Relaxed structures: R3m BaTiO3(11-20) on F-43m SiGe(110)

1 cell of BaTiO3(11-20) on 1 of SiGe(110), with [1-10-1] along [1-10]; the film is strained by −2.2% and −2.5% in the plane and +1.6% along its normal. The learned potential PET-MAD placed the film on the substrate, for up to three pairs of terminations. DFT then relaxed up to 6 Å on each side of the interface, with the rest of the substrate held and the rest of the film rigid, and the same atoms of each slab alone.

The strained slab of R3m BaTiO3(11-20) alone (7 Ba, 21 O and 7 Ti atoms), relaxed in r2SCAN+rVV10:
35
Lattice="3.9106 0 0 0 5.5305 0 0 0 33.6" pbc="T T F"
O 1.956 3.265 7.008
Ba 3.91 1.915 8.062
O 0.001 4.832 8.168
Ti 1.955 4.472 8.266
O 1.958 0.645 9.583
O 1.957 3.353 9.686
Ti 1.943 1.813 11.042
O 0.006 1.952 11.046
Ba 3.906 4.669 11.08
O 1.96 0.561 12.447
O 1.96 3.333 12.53
Ba 3.901 1.888 13.925
Ti 1.925 4.582 13.923
O 0.016 4.722 13.926
O 1.958 3.36 15.343
O 1.96 0.594 15.384
Ti 1.925 1.817 16.797
O 0.016 1.957 16.799
Ba 3.901 4.653 16.798
O 1.958 0.595 18.217
O 1.96 3.359 18.257
Ba 3.901 1.888 19.671
Ti 1.925 4.582 19.67
O 0.016 4.722 19.673
O 1.96 0.594 21.13
O 1.958 3.36 21.09
Ba 3.904 4.677 22.507
Ti 1.934 1.821 22.56
O 0.008 1.964 22.552
O 1.958 3.357 23.922
O 1.957 0.652 24.01
Ti 1.953 4.479 25.332
O 0.003 4.846 25.441
Ba 3.909 1.921 25.55
O 1.955 3.282 26.604
